Relaxed structures from a DFT study of N on O's site in a stack of orthorhombic Hf0.5Zr0.5O2 between TiN(111) electrodes with 5.6 more O per nm²

They can include metastable forms and reference structures, such as a clean host or a free molecule. Learned potentials proposed many of the starting structures, and made any amorphous part.

A periodic cell (Hf36N61O161Ti80Zr36), relaxed in HSE06:
374
Lattice="15.1531 0 0 0 10.5307 0 -0.4786 1.3889 25.1728" pbc="T T T"
Ti 10.682 2.482 0.041
Ti 4.665 2.647 0.021
Ti 6.202 5.155 0.026
Ti 7.749 7.728 0.05
Ti 10.756 7.795 0.033
Ti 4.638 7.919 0.013
Ti 3.196 10.304 0.045
Ti 6.233 10.425 0.026
Ti 0.116 10.521 0.003
Ti 7.722 2.422 0.075
Ti 1.794 2.542 0.051
Ti 3.226 5.06 0.073
Ti 9.208 5.081 0.061
Ti 12.302 5.263 0.051
Ti 1.758 7.822 0.058
Ti 9.206 10.34 0.065
N 12.295 3.45 1.025
N 1.677 0.762 1.117
N 4.694 0.78 1.11
N 10.735 0.757 1.135
N 13.761 0.826 1.098
N 0.207 3.433 1.083
N 6.202 3.428 1.129
N 1.664 6.032 1.118
N 7.744 6.027 1.137
N 10.771 6.019 1.096
N 4.71 6.062 1.124
N 0.151 8.697 1.067
N 6.2 8.69 1.124
N 12.311 8.706 1.078
N 7.75 0.75 1.159
N 9.15 3.344 1.171
N 3.22 3.4 1.213
N 13.778 6.082 1.17
N 9.19 8.619 1.154
N 3.197 8.661 1.211
Ti 10.714 4.252 2.213
Ti 13.834 4.357 2.238
Ti 10.731 9.528 2.223
Ti 13.817 9.647 2.249
Ti 9.25 1.624 2.319
Ti 12.338 1.629 2.317
Ti 0.081 1.651 2.26
Ti 3.157 1.698 2.292
Ti 6.251 1.666 2.262
Ti 1.741 4.274 2.307
Ti 7.659 4.317 2.318
Ti 0.094 6.935 2.291
Ti 6.259 6.943 2.264
Ti 9.271 6.901 2.297
Ti 3.184 6.975 2.304
Ti 1.746 9.546 2.31
Ti 7.667 9.586 2.322
Ti 4.661 4.216 2.38
Ti 12.312 6.894 2.363
Ti 4.646 9.489 2.359
N 1.659 2.546 3.528
N 10.76 2.519 3.54
N 13.781 2.566 3.526
N 0.152 5.184 3.523
N 12.278 5.183 3.525
N 1.651 7.811 3.525
N 10.766 7.782 3.544
N 13.784 7.827 3.53
N 0.15 10.448 3.522
N 12.28 10.456 3.521
N 4.7 2.526 3.563
N 7.721 2.518 3.589
N 6.199 5.144 3.561
N 9.225 5.146 3.56
N 3.188 5.179 3.564
N 4.702 7.797 3.564
N 7.725 7.784 3.581
N 3.184 10.442 3.559
N 6.197 10.406 3.561
N 9.223 10.409 3.566
Ti 4.737 0.814 4.732
Ti 12.232 3.482 4.713
Ti 4.744 6.075 4.728
Ti 12.242 8.744 4.716
Ti 1.622 0.83 4.752
Ti 10.725 0.757 4.789
Ti 13.846 0.8 4.828
Ti 0.112 3.365 4.77
Ti 9.28 3.45 4.767
Ti 7.655 6.034 4.847
Ti 10.72 6.015 4.793
Ti 1.627 6.092 4.76
Ti 13.851 6.06 4.838
Ti 0.113 8.636 4.78
Ti 6.239 8.572 4.848
Ti 9.282 8.711 4.765
Ti 7.652 0.763 4.856
Ti 6.244 3.305 4.855
Ti 3.168 3.401 4.893
Ti 3.158 8.664 4.889
N 10.752 4.296 5.849
N 10.759 9.564 5.838
N 3.179 1.658 5.906
N 3.186 6.925 5.911
N 6.151 1.61 5.993
N 9.24 1.628 5.995
N 0.194 1.697 5.953
N 12.272 1.693 5.97
N 7.731 4.247 6.037
N 1.626 4.329 5.964
N 4.701 4.268 6.005
N 13.761 4.314 5.977
N 6.153 6.875 5.981
N 9.244 6.894 5.992
N 0.2 6.962 5.959
N 12.273 6.953 5.978
N 4.697 9.534 6.002
N 7.734 9.512 6.038
N 1.628 9.599 5.97
N 13.764 9.583 5.972
Ti 1.715 2.549 7.04
Ti 13.823 2.565 7.019
Ti 10.765 2.665 7.038
Ti 12.127 5.146 7.022
Ti 0.163 5.256 7.022
Ti 3.157 5.283 7.048
Ti 13.828 7.831 7.02
Ti 10.77 7.943 7.044
Ti 12.129 10.411 7.013
Ti 0.163 10.525 7.016
Ti 7.68 2.419 7.076
Ti 4.664 2.452 7.107
Ti 9.337 5.09 7.081
Ti 6.162 5.175 7.069
Ti 4.677 7.724 7.099
Ti 7.68 7.679 7.073
Ti 1.717 7.814 7.052
Ti 9.353 10.347 7.078
Ti 6.161 10.428 7.072
Ti 3.163 10.553 7.053
O 1.639 0.845 8.335
O 10.751 0.864 8.251
O 3.167 3.495 8.254
O 12.3 3.502 8.307
O 1.646 6.099 8.347
O 10.743 6.151 8.262
O 3.175 8.76 8.259
O 12.314 8.782 8.277
O 4.562 0.632 8.529
O 7.526 0.592 8.491
O 14.003 0.776 8.512
O 6.366 3.193 8.511
O 9.363 3.283 8.496
O -0.062 3.404 8.521
O 7.541 5.833 8.463
O 4.555 5.9 8.518
O 14.008 6.037 8.521
O 6.346 8.485 8.49
O 9.36 8.553 8.466
O -0.066 8.67 8.534
Hf 0.466 1.76 9.785
Hf 13.462 4.402 9.788
Hf 0.467 7.021 9.795
Hf 8.021 9.452 9.838
Hf 13.468 9.654 9.777
Hf 5.865 1.54 9.899
Hf 8.026 4.18 9.865
Hf 5.833 6.818 9.892
Hf 10.616 1.923 10.019
Hf 3.286 4.56 10.034
Hf 3.309 9.819 10.049
Hf 10.565 7.155 10.054
O 12.071 5.768 10.62
O 1.837 8.421 10.649
O 12.087 11.057 10.625
O 1.833 3.16 10.653
O 9.244 5.707 10.727
O 4.597 3.126 10.786
O 7.3 7.766 10.812
O 4.623 8.393 10.821
O 12.021 8.498 10.806
O 9.294 11.059 10.754
O 1.904 0.615 10.872
O 7.228 2.563 10.931
O 12.018 3.241 10.854
O 6.608 5.158 10.859
O 1.891 5.876 10.886
O 6.679 10.441 10.923
O 14.503 3.157 11.128
O 14.559 5.79 11.143
O 14.501 8.414 11.142
O 14.57 11.046 11.121
O 4.425 0.671 11.246
O 9.485 3.278 11.245
O 9.46 8.637 11.166
O 4.407 5.932 11.254
Zr 3.071 2.108 12.094
Zr 10.836 4.692 12.102
Zr 3.068 7.382 12.115
Zr 10.845 10.008 12.061
Zr 13.029 1.902 12.155
Zr 0.898 4.544 12.192
Zr 13.023 7.194 12.167
Zr 0.908 9.811 12.181
O 10.665 6.798 12.258
Zr 8.444 1.688 12.417
Zr 5.461 4.331 12.419
Zr 8.403 7.076 12.457
Zr 5.482 9.603 12.492
O 1.651 3.062 13.447
O 11.825 3.191 13.402
O 12.391 5.631 13.378
O 7.096 5.712 13.389
O 2.103 5.848 13.444
N 6.898 8.363 13.378
O 11.912 8.538 13.401
O 12.279 10.981 13.423
O 2.091 11.109 13.449
O 7.005 11.054 13.442
O 6.861 3.119 13.452
O 1.627 8.332 13.452
O 9.584 10.564 13.636
O 4.31 2.683 13.684
O 4.272 7.947 13.733
O 9.681 5.204 13.795
O 14.187 2.442 13.874
O -0.202 5.06 13.928
O 14.185 7.694 13.88
O -0.247 10.357 13.881
O 9.215 2.586 14.063
O 4.706 5.261 14.062
O 9.255 7.902 14.134
O 4.667 10.527 14.126
Hf 10.897 1.601 14.625
Hf 10.929 6.863 14.575
Hf 0.706 1.567 14.716
Hf 5.81 1.646 14.744
Hf 13.245 4.181 14.676
Hf 3.027 4.255 14.661
Hf 8.092 4.25 14.717
Hf 0.706 6.829 14.716
Hf 5.874 6.924 14.669
Hf 3.001 9.505 14.686
Hf 8.054 9.514 14.693
Hf 13.242 9.488 14.694
O 11.858 2.958 15.911
O 12.179 5.597 15.869
O 11.855 8.227 15.9
O 12.164 10.856 15.93
O 1.751 2.957 15.966
O 6.783 3.022 16.002
O 2.073 5.589 15.981
O 7.127 5.656 15.952
O 1.751 8.213 15.979
O 6.779 8.284 16.013
O 2.051 10.857 15.994
O 7.104 10.921 15.979
O 9.797 1.081 16.382
O 4.122 3.717 16.401
O 9.823 6.36 16.366
O 14.25 8.95 16.442
O 4.097 8.997 16.444
O 14.822 1.034 16.454
O 4.758 1.141 16.529
O 9.143 3.739 16.477
O 14.233 3.677 16.458
O -0.314 6.308 16.458
O 4.768 6.408 16.495
O 9.129 9.029 16.509
Zr 13.185 1.942 17.229
Zr 8.174 1.971 17.245
Zr 10.808 4.617 17.174
Zr 8.206 7.238 17.24
Zr 13.189 7.226 17.195
Zr 10.787 9.865 17.226
Zr 3.102 1.985 17.293
Zr 0.71 4.588 17.268
Zr 5.738 4.636 17.252
Zr 3.126 7.235 17.28
Zr 0.707 9.852 17.303
Zr 5.741 9.876 17.259
O 12.171 5.878 18.429
O 11.811 3.242 18.465
O 7.118 5.919 18.512
O 11.827 8.501 18.463
O 12.166 11.147 18.527
O 7.125 11.175 18.529
O 1.739 3.289 18.572
O 6.783 3.292 18.568
O 2.063 5.911 18.572
O 1.749 8.552 18.596
O 6.768 8.551 18.58
O 2.058 11.189 18.582
O 14.229 2.558 18.948
O 9.768 5.213 18.895
O 14.228 7.865 18.933
O 4.116 2.615 19.036
O 9.166 2.564 18.989
O -0.332 5.219 18.981
O 4.698 5.229 18.982
O 9.172 7.842 18.986
O 4.127 7.873 19.03
O -0.325 10.475 19.027
O 4.714 10.495 19.004
O 9.783 10.469 18.979
Hf 13.135 4.296 19.71
Hf 10.859 6.919 19.738
Hf 0.69 1.694 19.818
Hf 5.795 1.694 19.77
Hf 10.825 1.685 19.772
Hf 3.065 4.33 19.849
Hf 8.177 4.318 19.794
Hf 0.675 6.948 19.782
Hf 5.797 6.948 19.766
Hf 13.144 9.54 19.759
Hf 3.113 9.581 19.843
Hf 8.143 9.566 19.799
O 12.122 5.614 20.944
O 11.829 3 21.043
O 11.798 8.284 21.024
O 7.074 5.617 21.068
O 7.084 10.893 21.084
O 12.179 10.957 21.134
O 1.709 3.002 21.157
O 6.758 3.016 21.178
O 2.029 5.664 21.185
O 1.667 8.284 21.205
O 6.775 8.256 21.189
O 2.095 10.902 21.18
O 9.681 6.282 21.34
O 14.196 3.665 21.365
O 4.699 6.315 21.413
O -0.399 6.382 21.42
O 14.147 8.999 21.433
O 4.724 11.598 21.435
O 9.72 11.561 21.424
O 9.207 3.657 21.46
O 9.182 8.926 21.487
O -0.32 11.578 21.528
O 4.113 3.684 21.558
O 4.114 8.912 21.566
Zr 8.175 1.956 22.242
Zr 10.797 9.852 22.224
Zr 3.134 1.98 22.258
Zr 13.256 2.079 22.329
Zr 10.818 4.708 22.317
Zr 3.123 7.162 22.304
Zr 8.173 7.157 22.27
Zr 0.575 9.837 22.272
Zr 5.68 4.726 22.4
Zr 0.393 4.765 22.401
Zr 5.669 9.972 22.411
Zr 13.231 7.313 22.542
O 11.692 6.306 23.343
O 11.857 3.199 23.73
O 14.054 5.557 23.651
O 7.01 5.901 23.716
O 11.902 8.864 23.652
O -0.276 8.418 23.832
O 7.147 11.047 23.766
O -0.313 3.056 23.856
O 5.753 3.265 23.922
O 9.6 5.258 23.869
O 1.463 5.686 23.928
O 4.225 5.713 23.854
O 5.738 8.542 23.941
O 1.234 10.895 23.94
O 4.221 10.952 23.86
O 13.327 11.218 23.884
O 8.66 2.811 24.013
O 2.744 2.953 24.004
O 8.727 8.15 23.988
O 2.729 8.254 23.998
O 10.218 10.871 23.993
Ti 13.373 3.902 25.139
Ti 13.278 9.118 25.128
Ti 11.8 1.4 25.167
Ti -0.365 6.64 25.152
